Relaxed structures: P42/nmc ZrO2(100) on P21/c Sr2B2O5(101)

4 cells of ZrO2(100) on 1 of Sr2B2O5(101), with [001] along [010]; the film is strained by +2.6% and +0.9% in the plane and −0.7% along its normal. The learned potential PET-MAD placed the film on the substrate, for up to three pairs of terminations. DFT then relaxed up to 6 Å on each side of the interface, with the rest of the substrate held and the rest of the film rigid, and the same atoms of each slab alone.

The slab of P21/c Sr2B2O5(101) alone (24 B, 60 O and 24 Sr atoms), relaxed in r2SCAN+rVV10:
108
Lattice="5.3353 0 0 0 14.5063 0 0 0 32" pbc="T T F"
Sr 2.316 1.509 7.127
Sr 0.432 8.915 7.211
O 4.33 10.715 7.883
O 3.526 14.148 7.894
O 0.409 0.541 8.024
O 3.634 3.136 8.095
O 4.114 7.587 8.088
B 4.852 14.014 8.091
B 3.022 6.789 8.243
B 2.725 4.126 8.308
B 0.073 11.396 8.334
O 1.399 3.883 8.418
O 3.294 5.431 8.403
O 1.784 7.341 8.369
O 0.1 12.792 8.514
O 1.244 10.739 8.625
Sr 3.052 9.409 9.59
Sr 5.205 2.282 9.743
Sr 0.224 5.843 9.672
Sr 2.188 13.259 9.824
O 3.579 0.937 11.023
O 4.205 4.116 11.131
O 4.799 7.733 11.138
O 1.223 0.699 11.223
B 2.355 1.454 11.23
O 2.11 2.861 11.343
B 2.857 4.104 11.271
O 4.761 10.042 11.35
O 3.782 12.13 11.254
O 2.048 5.186 11.422
B 0.216 8.837 11.357
B 4.957 11.451 11.374
O 1.561 8.9 11.527
O 0.796 12.054 11.608
Sr 4.854 14.068 12.635
Sr 2.909 7.126 12.777
Sr 2.426 10.833 12.944
Sr 0.482 3.891 13.086
O 4.517 5.903 14.178
O 3.74 9.045 14.231
O 3.176 12.738 14.338
O 3.22 0.552 14.391
O 4.203 2.664 14.403
B 0.372 6.5 14.404
B 5.088 9.104 14.386
B 3.039 1.961 14.459
O 1.536 5.796 14.46
O 0.552 7.909 14.472
O 0.508 10.229 14.524
B 2.42 13.863 14.477
O 1.073 13.922 14.632
O 1.849 2.558 14.685
Sr 3.149 4.57 15.777
Sr 5.094 12.134 15.919
Sr 0.241 1.335 16.085
Sr 2.186 8.899 16.228
O 3.486 10.911 17.32
O 4.263 14.053 17.373
O 4.827 3.24 17.48
O 4.783 5.56 17.532
O 3.8 7.673 17.545
B 2.296 11.508 17.546
B 2.916 14.112 17.528
B 0.248 4.365 17.618
B 4.964 6.969 17.601
O 1.132 10.805 17.601
O 2.116 12.917 17.614
O 2.16 0.731 17.666
O 1.595 4.424 17.773
O 0.819 7.566 17.826
Sr 4.854 9.578 18.918
Sr 2.909 2.636 19.061
Sr 2.426 6.343 19.227
Sr 0.482 13.907 19.369
O 4.543 1.412 20.395
O 3.762 4.569 20.487
B 0.378 2.024 20.637
O 0.567 3.434 20.65
O 3.281 8.281 20.603
B 5.107 4.637 20.655
B 2.474 9.366 20.743
O 3.221 10.608 20.663
O 4.122 12.764 20.75
O 1.556 1.353 20.776
B 2.984 12.018 20.77
O 0.523 5.743 20.879
O 1.124 9.358 20.883
O 1.768 12.545 21.006
Sr 3.161 0.202 22.172
Sr 5.104 7.638 22.337
Sr 0.127 11.195 22.253
Sr 2.265 4.063 22.413
O 4.099 2.774 23.372
O 5.217 0.712 23.515
O 3.544 6.147 23.62
O 2.027 8.052 23.635
O 3.91 9.618 23.589
B 5.259 2.106 23.687
B 2.587 9.36 23.708
B 2.308 6.692 23.761
O 1.216 5.893 23.924
O 1.672 10.343 23.934
O 4.895 12.958 23.929
B 0.464 13.986 23.896
O 1.786 13.84 24.112
O 0.995 2.783 24.165
Sr 4.891 4.588 24.79
Sr 3.015 11.976 24.834

The strained slab of P42/nmc ZrO2(100) alone (88 O and 44 Zr atoms), relaxed in r2SCAN+rVV10:
132
Lattice="5.3353 0 0 0 14.5063 0 0 0 32" pbc="T T F"
O 0.308 1.007 7.044
O 2.788 1.008 6.985
O 0.308 4.636 7.044
O 2.787 4.633 6.986
O 0.308 8.26 7.044
O 2.787 8.262 6.986
O 0.308 11.888 7.044
O 2.788 11.887 6.985
Zr 1.648 2.821 7.328
Zr 1.646 6.447 7.329
Zr 1.648 10.074 7.328
Zr 1.647 13.701 7.328
Zr 4.25 1.008 8.537
Zr 4.25 4.634 8.537
Zr 4.25 8.261 8.537
Zr 4.25 11.888 8.537
O 0.311 2.821 8.842
O 3.041 2.821 8.81
O 0.31 6.447 8.844
O 3.04 6.447 8.809
O 0.311 10.074 8.842
O 3.041 10.074 8.81
O 0.311 13.701 8.843
O 3.041 13.7 8.809
O 4.758 1.009 10.602
O 4.758 4.635 10.602
O 4.758 8.262 10.602
O 4.758 11.888 10.602
O 2.068 1.006 10.771
Zr 1.141 2.818 10.765
O 2.068 4.632 10.771
Zr 1.142 6.444 10.766
O 2.068 8.259 10.771
Zr 1.142 10.071 10.765
O 2.068 11.886 10.771
Zr 1.142 13.698 10.766
Zr 3.719 1.006 12.428
O 0.038 2.821 12.427
O 2.71 2.82 12.427
Zr 3.719 4.633 12.428
O 0.038 6.448 12.427
O 2.71 6.446 12.427
Zr 3.719 8.259 12.428
O 0.038 10.075 12.427
O 2.71 10.073 12.427
Zr 3.719 11.886 12.428
O 0.038 13.701 12.427
O 2.71 13.7 12.427
O 2.078 1.001 14.212
O 4.75 0.998 14.213
Zr 1.067 2.816 14.214
O 2.078 4.628 14.212
O 4.75 4.624 14.213
Zr 1.067 6.442 14.214
O 2.078 8.254 14.212
O 4.75 8.251 14.213
Zr 1.067 10.069 14.214
O 2.078 11.881 14.212
O 4.75 11.877 14.213
Zr 1.067 13.695 14.214
Zr 3.719 1.006 15.998
O 0.038 2.821 15.998
O 2.71 2.82 15.998
Zr 3.719 4.633 15.998
O 0.038 6.448 15.998
O 2.71 6.446 15.998
Zr 3.719 8.259 15.998
O 0.038 10.075 15.998
O 2.71 10.073 15.998
Zr 3.719 11.886 15.998
O 0.038 13.701 15.998
O 2.71 13.7 15.998
O 2.078 1.001 17.782
O 4.75 0.998 17.784
Zr 1.067 2.816 17.785
O 2.078 4.628 17.782
O 4.75 4.624 17.784
Zr 1.067 6.442 17.785
O 2.078 8.254 17.782
O 4.75 8.251 17.784
Zr 1.067 10.069 17.785
O 2.078 11.881 17.782
O 4.75 11.877 17.784
Zr 1.067 13.695 17.785
Zr 3.719 1.006 19.569
O 0.038 2.821 19.569
O 2.71 2.82 19.568
Zr 3.719 4.633 19.569
O 0.038 6.448 19.569
O 2.71 6.446 19.568
Zr 3.719 8.259 19.569
O 0.038 10.075 19.569
O 2.71 10.073 19.568
Zr 3.719 11.886 19.569
O 0.038 13.701 19.569
O 2.71 13.7 19.568
O 2.067 1.007 21.223
Zr 1.14 2.822 21.225
O 2.067 4.634 21.223
Zr 1.14 6.448 21.225
O 2.067 8.26 21.223
Zr 1.14 10.075 21.225
O 2.067 11.887 21.223
Zr 1.14 13.701 21.225
O 4.756 1.006 21.396
O 4.756 4.632 21.396
O 4.756 8.259 21.396
O 4.756 11.886 21.396
O 0.334 2.82 23.15
O 3.065 2.818 23.208
O 0.334 6.447 23.15
O 3.065 6.445 23.208
O 0.334 10.073 23.15
O 3.065 10.071 23.208
O 0.334 13.7 23.15
O 3.065 13.698 23.208
Zr 4.253 1.005 23.469
Zr 4.253 4.631 23.469
Zr 4.253 8.258 23.469
Zr 4.253 11.885 23.469
Zr 1.649 2.819 24.677
Zr 1.649 6.445 24.677
Zr 1.649 10.072 24.677
Zr 1.649 13.698 24.677
O 0.304 1.008 24.969
O 2.777 1.005 25.027
O 0.304 4.634 24.969
O 2.777 4.632 25.027
O 0.304 8.261 24.969
O 2.777 8.258 25.027
O 0.304 11.887 24.969
O 2.777 11.885 25.027
